Relaxed structures: P63/mmc Be(10-11) on I4/mcm FeSn2(101)

6 cells of Be(10-11) on 1 of FeSn2(101), with [1-210] along [010]; the film is strained by +3.4% and −3.4% in the plane and +0.4% along its normal. The learned potential PET-MAD placed the film on the substrate, for up to three pairs of terminations. DFT then relaxed up to 6 Å on each side of the interface, with the rest of the substrate held and the rest of the film rigid, and the same atoms of each slab alone.

The interface (Be72Fe12Sn24), relaxed in r2SCAN+rVV10:
108
Lattice="6.5547 0 0 0 8.4278 0 0 0 34.56" pbc="T T F"
Sn 4.334 2.384 6.544
Sn 1.056 6.597 6.544
Fe 0 0.73 6.91
Fe 3.277 4.943 6.91
Sn 1.056 3.289 7.276
Sn 4.334 7.503 7.276
Sn 2.221 0.719 8.604
Sn 5.498 4.932 8.604
Fe 3.277 3.278 8.97
Fe 0 7.492 8.97
Sn 5.498 1.624 9.336
Sn 2.221 5.838 9.336
Sn 1.056 3.268 10.664
Sn 4.334 7.481 10.664
Fe 3.277 1.613 11.03
Fe 0 5.827 11.03
Sn 4.334 4.173 11.396
Sn 1.056 8.387 11.396
Sn 5.492 1.601 12.736
Sn 2.215 5.815 12.736
Fe 0.003 4.171 13.09
Fe 3.28 8.385 13.09
Sn 2.233 2.511 13.473
Sn 5.511 6.725 13.473
Sn 4.332 4.168 14.743
Sn 1.054 8.382 14.743
Fe 0.026 2.478 15.141
Fe 3.304 6.692 15.141
Sn 4.336 0.835 15.568
Sn 1.059 5.049 15.568
Sn 2.252 2.52 16.929
Sn 5.529 6.734 16.929
Fe 0.042 0.811 17.233
Fe 3.32 5.024 17.233
Sn 5.466 3.29 17.43
Sn 2.188 7.504 17.43
Be 1.94 1.623 19.212
Be 4.135 1.662 19.199
Be 5.217 5.837 19.212
Be 0.857 5.875 19.198
Be 6.34 1.725 19.301
Be 3.062 5.939 19.301
Be 1.992 3.967 19.377
Be 5.27 8.181 19.377
Be 4.148 3.996 19.492
Be 0.871 8.21 19.492
Be 6.375 4.017 19.622
Be 3.098 8.231 19.622
Be 0.901 2.686 20.92
Be 3.069 2.707 20.882
Be 5.246 2.681 20.943
Be 1.968 6.895 20.943
Be 4.178 6.9 20.92
Be 6.346 6.921 20.882
Be 1.969 0.741 21.2
Be 4.205 0.745 21.2
Be 6.348 0.721 21.237
Be 3.071 4.935 21.238
Be 0.928 4.959 21.2
Be 5.246 4.955 21.2
Be 6.357 3.672 22.633
Be 3.08 7.886 22.633
Be 1.984 3.669 22.658
Be 4.173 3.668 22.657
Be 0.895 7.882 22.657
Be 5.262 7.883 22.658
Be 0.895 1.712 22.918
Be 3.078 1.721 22.908
Be 5.261 1.707 22.923
Be 1.984 5.921 22.923
Be 4.173 5.926 22.918
Be 6.356 5.935 22.908
Be 1.987 0.439 24.378
Be 4.172 0.439 24.378
Be 6.357 0.439 24.378
Be 0.895 4.652 24.378
Be 3.08 4.652 24.378
Be 5.264 4.652 24.378
Be 1.986 2.695 24.646
Be 4.171 2.695 24.646
Be 6.356 2.695 24.646
Be 0.893 6.909 24.646
Be 3.078 6.909 24.646
Be 5.263 6.909 24.646
Be 0.894 1.403 26.078
Be 3.079 1.403 26.078
Be 5.264 1.403 26.078
Be 1.986 5.617 26.078
Be 4.171 5.617 26.078
Be 6.356 5.617 26.078
Be 0.892 3.648 26.387
Be 3.077 3.648 26.387
Be 5.262 3.648 26.387
Be 1.984 7.862 26.387
Be 4.169 7.862 26.387
Be 6.354 7.862 26.387
Be 1.984 2.34 27.839
Be 4.168 2.34 27.839
Be 6.353 2.34 27.839
Be 0.891 6.554 27.839
Be 3.076 6.554 27.839
Be 5.261 6.554 27.839
Be 0.892 0.42 28.042
Be 3.077 0.42 28.042
Be 5.262 0.42 28.042
Be 1.985 4.634 28.042
Be 4.17 4.634 28.042
Be 6.354 4.634 28.042

The strained slab of P63/mmc Be(10-11) alone (Be72), relaxed in r2SCAN+rVV10:
72
Lattice="6.5547 0 0 0 8.4278 0 0 0 22.4" pbc="T T F"
Be 1.994 1.68 6.81
Be 4.178 1.68 6.81
Be 6.363 1.68 6.81
Be 0.901 5.894 6.81
Be 3.086 5.894 6.81
Be 5.271 5.894 6.81
Be 1.994 3.989 7.007
Be 4.178 3.989 7.007
Be 6.363 3.989 7.007
Be 0.901 8.203 7.007
Be 3.086 8.203 7.007
Be 5.271 8.203 7.007
Be 0.901 2.686 8.458
Be 3.086 2.686 8.458
Be 5.271 2.686 8.458
Be 1.994 6.899 8.458
Be 4.178 6.899 8.458
Be 6.363 6.899 8.458
Be 1.994 0.732 8.778
Be 4.179 0.732 8.778
Be 6.364 0.732 8.778
Be 0.901 4.946 8.778
Be 3.087 4.946 8.778
Be 5.271 4.946 8.779
Be 1.994 3.655 10.195
Be 4.179 3.655 10.195
Be 6.364 3.655 10.195
Be 0.901 7.869 10.195
Be 3.086 7.869 10.195
Be 5.271 7.869 10.195
Be 0.902 1.706 10.481
Be 3.087 1.706 10.481
Be 5.271 1.706 10.481
Be 1.994 5.92 10.481
Be 4.179 5.92 10.481
Be 6.364 5.92 10.481
Be 1.995 0.429 11.922
Be 4.18 0.429 11.922
Be 6.364 0.429 11.922
Be 0.902 4.643 11.922
Be 3.087 4.643 11.922
Be 5.272 4.643 11.922
Be 1.993 2.685 12.191
Be 4.178 2.685 12.191
Be 6.363 2.685 12.191
Be 0.901 6.899 12.191
Be 3.086 6.899 12.191
Be 5.271 6.899 12.191
Be 0.901 1.393 13.623
Be 3.086 1.393 13.623
Be 5.271 1.393 13.623
Be 1.994 5.607 13.623
Be 4.179 5.607 13.623
Be 6.364 5.607 13.623
Be 0.899 3.638 13.932
Be 3.084 3.638 13.932
Be 5.269 3.638 13.932
Be 1.992 7.852 13.932
Be 4.177 7.852 13.932
Be 6.362 7.852 13.932
Be 1.991 2.33 15.383
Be 4.176 2.33 15.383
Be 6.361 2.33 15.383
Be 0.898 6.544 15.383
Be 3.083 6.544 15.383
Be 5.268 6.544 15.383
Be 0.9 0.41 15.586
Be 3.085 0.41 15.586
Be 5.269 0.41 15.586
Be 1.992 4.624 15.586
Be 4.177 4.624 15.586
Be 6.362 4.624 15.586
